Relaxed crystal structures

Bi2FeInO6 (Pc), relaxed in r2SCAN+U:
{"group": "Pn", "cell": {"a": 5.539, "b": 5.806, "c": 8.288, "beta": 90.88}, "sites": [["Bi", "2a", 0.99, 0.8074, 0.285], ["Bi", "2a", -0.0208, 0.6859, 0.7842], ["Fe", "2a", -0.0066, 0.2456, 0.0045], ["In", "2a", 0.4883, 0.7489, 0.0069], ["O", "2a", 0.0819, 0.217, 0.2372], ["O", "2a", 0.8904, 0.2941, 0.7513], ["O", "2a", 0.6779, 0.0805, 0.0078], ["O", "2a", 0.2824, 0.4491, 0.9377], ["O", "2a", 0.1881, 0.9706, 0.9357], ["O", "2a", 0.8257, 0.569, 0.0116]]}

Bi2FeInO6 (P21/c), relaxed in r2SCAN+U:
{"group": "P2_1/n", "cell": {"a": 5.506, "b": 5.875, "c": 7.979, "beta": 90.28}, "sites": [["Bi", "4e", 0.9899, 0.045, 0.254], ["Fe", "2c", 0, 0.5, 0], ["In", "2b", 0.5, 0, 0], ["O", "4e", 0.1166, 0.4613, 0.2416], ["O", "4e", 0.6865, 0.3203, 0.0485], ["O", "4e", 0.1736, 0.2007, 0.9431]]}

Bi2FeScO6 (P21), relaxed in r2SCAN+U:
{"group": "P2_1", "cell": {"a": 5.707, "b": 8.311, "c": 5.505, "beta": 89.94}, "sites": [["Bi", "2a", 0.066, 0.283, 0.0079], ["Bi", "2a", 0.4439, 0.7866, 0.5055], ["Fe", "2a", 0.4946, 0.0046, 0.007], ["Sc", "2a", 0.0035, 0.5039, 0.5], ["O", "2a", 0.4618, 0.2337, 0.0816], ["O", "2a", 0.0283, 0.7429, 0.5859], ["O", "2a", 0.3218, 0.0022, 0.6943], ["O", "2a", 0.809, 0.0031, 0.8228], ["O", "2a", 0.7055, 0.9403, 0.2918], ["O", "2a", 0.2186, 0.9376, 0.2083]]}

La2BiFe3O9 (P3c1), relaxed in r2SCAN+U:
{"group": "P3c1", "cell": {"a": 5.589, "c": 13.566}, "sites": [["Bi", "2a", 0, 0, 0.278], ["La", "2b", "1/3", "2/3", 0.9205], ["La", "2c", "2/3", "1/3", 0.5931], ["Fe", "2a", 0, 0, 0.009], ["Fe", "2b", "1/3", "2/3", 0.6665], ["Fe", "2c", "2/3", "1/3", 0.3313], ["O", "6d", 0.4258, 0.0019, 0.2469], ["O", "6d", 0.0994, 0.3471, 0.5749], ["O", "6d", 0.7733, 0.6773, 0.91]]}

Ac3BiFe4O12 (R3), relaxed in r2SCAN+U:
{"group": "R3", "cell": {"a": 5.64, "c": 27.494}, "sites": [["Bi", "3a", 0, 0, 0.1403], ["Ac", "3a", 0, 0, 0.38], ["Ac", "3a", 0, 0, 0.6301], ["Ac", "3a", 0, 0, 0.8777], ["Fe", "3a", 0, 0, 0.0047], ["Fe", "3a", 0, 0, 0.2548], ["Fe", "3a", 0, 0, 0.5002], ["Fe", "3a", 0, 0, 0.752], ["O", "9b", 0.5733, 1.001, 0.1267], ["O", "9b", 0.4435, -0.0108, 0.3741], ["O", "9b", 0.5432, 0.9968, 0.6255], ["O", "9b", 0.4491, -0.009, 0.8739]]}

La3BiFe4O12 (R3), relaxed in r2SCAN+U:
{"group": "R3", "cell": {"a": 5.589, "c": 27.048}, "sites": [["Bi", "3a", 0, 0, 0.1385], ["La", "3a", 0, 0, 0.3802], ["La", "3a", 0, 0, 0.6309], ["La", "3a", 0, 0, 0.8789], ["Fe", "3a", 0, 0, 0.004], ["Fe", "3a", 0, 0, 0.2546], ["Fe", "3a", 0, 0, 0.501], ["Fe", "3a", 0, 0, 0.752], ["O", "9b", 0.5776, 0.9995, 0.1262], ["O", "9b", 0.421, -0.0117, 0.3736], ["O", "9b", 0.5659, 0.995, 0.6251], ["O", "9b", 0.4283, -0.0086, 0.8743]]}

Bi2FeAlO6 (P21), relaxed in r2SCAN:
{"group": "P2_1", "cell": {"a": 5.25, "b": 9.292, "c": 5.232, "beta": 90.09}, "sites": [["Bi", "2a", 0.0421, 0.2881, 0.0098], ["Bi", "2a", 0.4469, 0.783, 0.5052], ["Fe", "2a", 0.4849, 0.0044, 0.0033], ["Al", "2a", 0.0211, 0.4982, 0.5066], ["O", "2a", 0.4791, 0.2013, 0.0199], ["O", "2a", 0.0375, 0.6879, 0.5164], ["O", "2a", 0.2296, -0.0598, 0.739], ["O", "2a", 0.7444, -0.061, 0.7426], ["O", "2a", 0.7431, 0.9349, 0.2507], ["O", "2a", 0.228, 0.9365, 0.2564]]}

Bi2FeCrO6 (P21), relaxed in r2SCAN+U:
{"group": "P2_1", "cell": {"a": 5.616, "b": 7.91, "c": 5.44, "beta": 90.05}, "sites": [["Bi", "2a", 0.0553, 0.283, 0.0028], ["Bi", "2a", 0.4432, 0.7819, 0.5043], ["Fe", "2a", 0.4972, 0.0089, -0.0009], ["Cr", "2a", 0.001, 0.5024, 0.5003], ["O", "2a", 0.4739, 0.2504, 0.0772], ["O", "2a", 0.028, 0.7498, 0.5774], ["O", "2a", 0.3069, 0.0192, 0.6878], ["O", "2a", 0.8124, 0.0192, 0.8069], ["O", "2a", 0.7141, 0.9541, 0.2945], ["O", "2a", 0.2092, 0.9543, 0.2091]]}

Bi2FeCrO6 (P21), relaxed in r2SCAN:
{"group": "P2_1", "cell": {"a": 5.605, "b": 7.893, "c": 5.43, "beta": 90.06}, "sites": [["Bi", "2a", 0.0557, 0.283, 0.0022], ["Bi", "2a", 0.4436, 0.7821, 0.5038], ["Fe", "2a", 0.4972, 0.0101, 0.9983], ["Cr", "2a", 0.0008, 0.5031, 0.5003], ["O", "2a", 0.4741, 0.2509, 0.0771], ["O", "2a", 0.0276, 0.7502, 0.5773], ["O", "2a", 0.3062, 0.0207, 0.6882], ["O", "2a", 0.8126, 0.0206, 0.8057], ["O", "2a", 0.715, 0.9551, 0.2948], ["O", "2a", 0.2093, 0.9552, 0.2096]]}

Bi2FeCrO6 (Pc), relaxed in r2SCAN+U:
{"group": "Pc", "cell": {"a": 7.96, "b": 5.436, "c": 5.6, "beta": 90.25}, "sites": [["Bi", "2a", 0.284, 0.7542, 0.056], ["Bi", "2a", 0.7795, 0.7439, 0.9435], ["Fe", "2a", 0.0061, 0.7516, 0.4986], ["Cr", "2a", 0.5017, 0.75, 0.5039], ["O", "2a", 0.2514, 0.8233, 0.4772], ["O", "2a", 0.7431, 0.6699, 0.5326], ["O", "2a", 0.0139, 0.4409, 0.3134], ["O", "2a", 0.9536, 0.0415, 0.7148], ["O", "2a", 0.5155, 0.056, 0.6982], ["O", "2a", 0.4536, 0.4592, 0.2905]]}

Bi4Fe3CrO12 (P1), relaxed in r2SCAN:
{"group": "P1", "cell": {"a": 5.567, "b": 8.126, "c": 5.428, "alpha": 90.33, "beta": 90.04, "gamma": 90.27}, "sites": [["Bi", "1a", 0.056, 0.283, 0.004], ["Bi", "1a", 0.9431, 0.7801, 0.9925], ["Bi", "1a", 0.4343, 0.7813, 0.5109], ["Bi", "1a", 0.5483, 0.2812, 0.4986], ["Fe", "1a", 0.4959, 0.0045, 0.0092], ["Fe", "1a", 0.5042, 0.506, 0.0064], ["Fe", "1a", 0.9911, 0.0092, 0.4979], ["Cr", "1a", -0.0016, 0.4934, 0.5059], ["O", "1a", 0.4705, 0.2394, 0.0769], ["O", "1a", 0.5261, 0.7374, 0.9318], ["O", "1a", 0.0322, 0.7286, 0.5817], ["O", "1a", 0.9728, 0.2453, 0.434], ["O", "1a", 0.3026, 0.0021, 0.7023], ["O", "1a", 0.6896, 0.5036, 0.317], ["O", "1a", 0.8061, 0.0006, 0.8058], ["O", "1a", 0.1867, 0.5041, 0.1991], ["O", "1a", 0.7154, 0.9496, 0.2902], ["O", "1a", 0.2804, 0.442, 0.7151], ["O", "1a", 0.2152, 0.9454, 0.2204], ["O", "1a", 0.7859, 0.446, 0.7937]]}

Bi8Fe5Cr3O24 (P1), relaxed in r2SCAN+U:
{"group": "P1", "cell": {"a": 7.816, "b": 7.962, "c": 7.823, "alpha": 89.99, "beta": 91.77, "gamma": 90.11}, "sites": [["Bi", "1a", 0.78, 0.283, 0.724], ["Bi", "1a", 0.2767, 0.2847, 0.2223], ["Bi", "1a", 0.219, 0.7833, 0.2768], ["Bi", "1a", 0.7184, 0.781, 0.7737], ["Bi", "1a", 0.2219, 0.7817, 0.7822], ["Bi", "1a", 0.7213, 0.7823, 0.2821], ["Bi", "1a", 0.2728, 0.286, 0.7223], ["Bi", "1a", 0.7745, 0.2784, 0.2174], ["Fe", "1a", 0.9975, 0.0072, 0.5019], ["Fe", "1a", 0.4982, 0.0068, 0.0016], ["Fe", "1a", -0.0001, 0.5076, 0.4975], ["Fe", "1a", 0.5024, 0.5081, 0.9997], ["Fe", "1a", 0.4959, 0.0086, 0.502], ["Cr", "1a", -0.0022, 0.0005, 0.0007], ["Cr", "1a", -0.0012, 0.5015, 0.0005], ["Cr", "1a", 0.5003, 0.4996, 0.4999], ["O", "1a", 0.0239, 0.2481, 0.5518], ["O", "1a", 0.523, 0.2481, 0.0518], ["O", "1a", 0.9724, 0.7475, 0.4494], ["O", "1a", 0.4751, 0.7474, 0.9477], ["O", "1a", 0.0495, 0.7479, 0.0237], ["O", "1a", 0.556, 0.7416, 0.5255], ["O", "1a", 0.9493, 0.2481, 0.977], ["O", "1a", 0.4442, 0.2508, 0.4754], ["O", "1a", 0.2468, 0.015, 0.941], ["O", "1a", 0.7485, 0.0151, 0.4414], ["O", "1a", 0.7516, 0.5138, 0.0594], ["O", "1a", 0.2507, 0.5171, 0.5608], ["O", "1a", 0.5569, 0.0134, 0.749], ["O", "1a", 0.0598, 0.0157, 0.2473], ["O", "1a", 0.4397, 0.5162, 0.2527], ["O", "1a", 0.9393, 0.5151, 0.7532], ["O", "1a", 0.2506, 0.9497, 0.5371], ["O", "1a", 0.7532, 0.9565, 0.0431], ["O", "1a", 0.745, 0.4475, 0.4618], ["O", "1a", 0.2445, 0.4542, 0.9612], ["O", "1a", 0.9582, 0.9529, 0.7502], ["O", "1a", 0.4604, 0.9503, 0.2488], ["O", "1a", 0.0397, 0.4537, 0.2502], ["O", "1a", 0.5385, 0.4509, 0.7507]]}
